Relaxed structures: I41/amd Sn(100) on Pnma TiB(001)

2 cells of Sn(100) on 2 of TiB(001), with [001] along [010]; the film is strained by +4.5% and −4.3% in the plane and +0.1% along its normal. The learned potential PET-MAD placed the film on the substrate, for up to three pairs of terminations. DFT then relaxed up to 6 Å on each side of the interface, with the rest of the substrate held and the rest of the film rigid, and the same atoms of each slab alone.

The interface (B24Sn16Ti24), relaxed in r2SCAN+rVV10:
64
Lattice="6.0944 0 0 0 6.1006 0 0 0 38.4" pbc="T T F"
Ti 2.283 4.271 7.514
Ti 5.33 4.271 7.514
B 0.761 5.835 7.792
B 3.808 5.835 7.792
B 2.284 0.202 8.466
B 5.332 0.202 8.466
Ti 0.761 1.95 8.624
Ti 3.808 1.95 8.624
Ti 0.76 4.994 9.841
Ti 3.807 4.994 9.841
B 2.284 3.222 9.886
B 5.331 3.222 9.886
B 0.761 2.857 10.794
B 3.808 2.857 10.794
Ti 2.285 1.078 10.906
Ti 5.332 1.078 10.906
Ti 2.286 4.133 12.071
Ti 5.333 4.133 12.071
B 0.762 5.918 12.177
B 3.81 5.918 12.177
B 2.285 0.184 13.077
B 5.333 0.184 13.077
Ti 0.762 1.967 13.178
Ti 3.809 1.967 13.178
Ti 0.762 5.018 14.342
Ti 3.809 5.018 14.342
B 2.285 3.234 14.443
B 5.333 3.234 14.443
B 0.762 2.869 15.347
B 3.809 2.869 15.347
Ti 2.286 1.087 15.454
Ti 5.333 1.087 15.454
Ti 2.286 4.14 16.627
Ti 5.333 4.14 16.627
B 0.763 5.914 16.736
B 3.81 5.914 16.736
B 2.286 0.188 17.647
B 5.334 0.188 17.647
Ti 0.763 1.952 17.68
Ti 3.81 1.952 17.68
Ti 0.763 5.04 18.895
Ti 3.81 5.04 18.895
B 2.287 3.248 18.96
B 5.334 3.248 18.96
B 0.763 2.893 19.712
B 3.811 2.893 19.712
Ti 2.284 1.194 20.036
Ti 5.331 1.194 20.036
Sn 0.733 5.564 21.846
Sn 3.78 5.565 21.847
Sn 0.773 2.651 22.137
Sn 3.82 2.652 22.137
Sn 0.706 5.698 24.909
Sn 3.753 5.698 24.909
Sn 0.813 2.622 25.108
Sn 3.861 2.622 25.108
Sn 0.794 2.61 28.132
Sn 3.841 2.61 28.132
Sn 0.527 5.655 28.136
Sn 3.575 5.655 28.136
Sn 2.109 2.62 30.921
Sn 5.156 2.62 30.921
Sn 2.233 5.674 30.927
Sn 5.281 5.674 30.927

The strained slab of I41/amd Sn(100) alone (Sn16), relaxed in r2SCAN+rVV10:
16
Lattice="6.0944 0 0 0 6.1006 0 0 0 21.6" pbc="T T F"
Sn 0.691 2.63 6.57
Sn 3.738 2.63 6.57
Sn 0.68 5.68 6.57
Sn 3.727 5.68 6.57
Sn 2.164 2.622 9.317
Sn 5.211 2.622 9.317
Sn 2.256 5.673 9.318
Sn 5.303 5.673 9.318
Sn 0.831 2.621 12.293
Sn 3.878 2.621 12.293
Sn 0.564 5.665 12.297
Sn 3.611 5.665 12.297
Sn 2.145 2.631 15.082
Sn 5.192 2.631 15.082
Sn 2.27 5.684 15.088
Sn 5.317 5.684 15.088

The interface (B24Sn16Ti24), relaxed in r2SCAN+rVV10:
64
Lattice="6.0944 0 0 0 6.1006 0 0 0 38.4" pbc="T T F"
Ti 2.284 1.151 7.6
Ti 5.332 1.151 7.6
B 0.76 2.709 7.732
B 3.807 2.709 7.732
Ti 2.285 4.114 8.59
Ti 5.332 4.114 8.59
B 0.761 5.915 8.846
B 3.808 5.915 8.846
B 2.284 0.15 9.7
B 5.332 0.15 9.7
Ti 0.76 1.946 9.865
Ti 3.808 1.946 9.865
Ti 0.761 4.99 10.971
Ti 3.808 4.99 10.971
B 2.284 3.22 11.101
B 5.332 3.22 11.101
B 0.76 2.865 12.007
B 3.808 2.865 12.007
Ti 2.285 1.068 12.11
Ti 5.332 1.068 12.11
Ti 2.285 4.133 13.255
Ti 5.333 4.133 13.255
B 0.762 5.917 13.357
B 3.809 5.917 13.357
B 2.285 0.184 14.267
B 5.333 0.184 14.267
Ti 0.762 1.967 14.369
Ti 3.809 1.967 14.369
Ti 0.763 5.012 15.531
Ti 3.81 5.012 15.531
B 2.286 3.229 15.622
B 5.333 3.229 15.622
B 0.763 2.862 16.537
B 3.81 2.862 16.537
Ti 2.287 1.1 16.646
Ti 5.334 1.1 16.646
Ti 2.287 4.119 17.794
Ti 5.334 4.119 17.794
B 0.764 5.905 17.897
B 3.811 5.905 17.897
B 2.288 0.142 18.727
B 5.335 0.142 18.727
Ti 0.764 1.96 18.969
Ti 3.811 1.96 18.97
B 2.288 3.304 19.945
B 5.335 3.304 19.945
Ti 0.765 4.991 20.05
Ti 3.813 4.991 20.05
Sn 2.282 1.128 21.393
Sn 5.33 1.128 21.393
Sn 2.301 4.145 22.327
Sn 5.348 4.144 22.327
Sn 2.216 0.889 24.745
Sn 5.263 0.89 24.747
Sn 2.258 3.936 25.232
Sn 5.306 3.936 25.232
Sn 0.792 0.912 28.013
Sn 3.839 0.912 28.013
Sn 0.525 3.957 28.017
Sn 3.572 3.957 28.017
Sn 2.107 0.922 30.802
Sn 5.154 0.922 30.802
Sn 2.231 3.976 30.808
Sn 5.279 3.976 30.808

The interface (B24Sn16Ti24), relaxed in r2SCAN+rVV10:
64
Lattice="6.0944 0 0 0 6.1006 0 0 0 38.4" pbc="T T F"
Ti 2.28 1.105 7.502
Ti 5.327 1.105 7.502
Ti 2.283 4.132 8.51
Ti 5.33 4.132 8.51
B 0.757 5.927 8.61
B 3.805 5.927 8.61
B 2.283 0.151 9.545
B 5.33 0.151 9.545
Ti 0.761 1.974 9.635
Ti 3.808 1.974 9.635
Ti 0.76 4.988 10.768
Ti 3.807 4.988 10.768
B 2.284 3.221 10.919
B 5.331 3.221 10.919
B 0.76 2.857 11.821
B 3.807 2.857 11.821
Ti 2.285 1.068 11.91
Ti 5.332 1.068 11.91
Ti 2.285 4.133 13.061
Ti 5.333 4.133 13.061
B 0.762 5.917 13.162
B 3.809 5.917 13.162
B 2.285 0.184 14.073
B 5.333 0.184 14.073
Ti 0.762 1.967 14.174
Ti 3.809 1.967 14.174
Ti 0.761 5.021 15.339
Ti 3.808 5.021 15.339
B 2.284 3.237 15.439
B 5.331 3.237 15.439
Ti 2.283 1.102 16.431
Ti 5.33 1.102 16.431
B 0.76 2.871 16.351
B 3.807 2.871 16.351
Ti 2.281 4.125 17.615
Ti 5.329 4.125 17.615
B 0.758 5.918 17.688
B 3.805 5.918 17.688
B 2.281 0.179 18.506
B 5.329 0.179 18.507
Ti 0.763 1.936 18.809
Ti 3.811 1.936 18.81
B 2.286 3.346 19.895
B 5.333 3.346 19.896
Ti 0.751 5.158 19.875
Ti 3.797 5.158 19.875
B 0.763 3.03 20.714
B 3.81 3.03 20.714
Sn 0.865 1.09 22.019
Sn 3.911 1.091 22.019
Sn 2.273 4.226 22.287
Sn 5.32 4.233 22.285
Sn 1.288 1.086 25.049
Sn 4.335 1.085 25.048
Sn 1.777 4.132 25.256
Sn 4.825 4.13 25.254
Sn 0.346 1.056 28.119
Sn 3.393 1.056 28.119
Sn 0.079 4.101 28.123
Sn 3.126 4.101 28.123
Sn 1.66 1.066 30.908
Sn 4.708 1.066 30.908
Sn 1.785 4.12 30.914
Sn 4.832 4.12 30.914
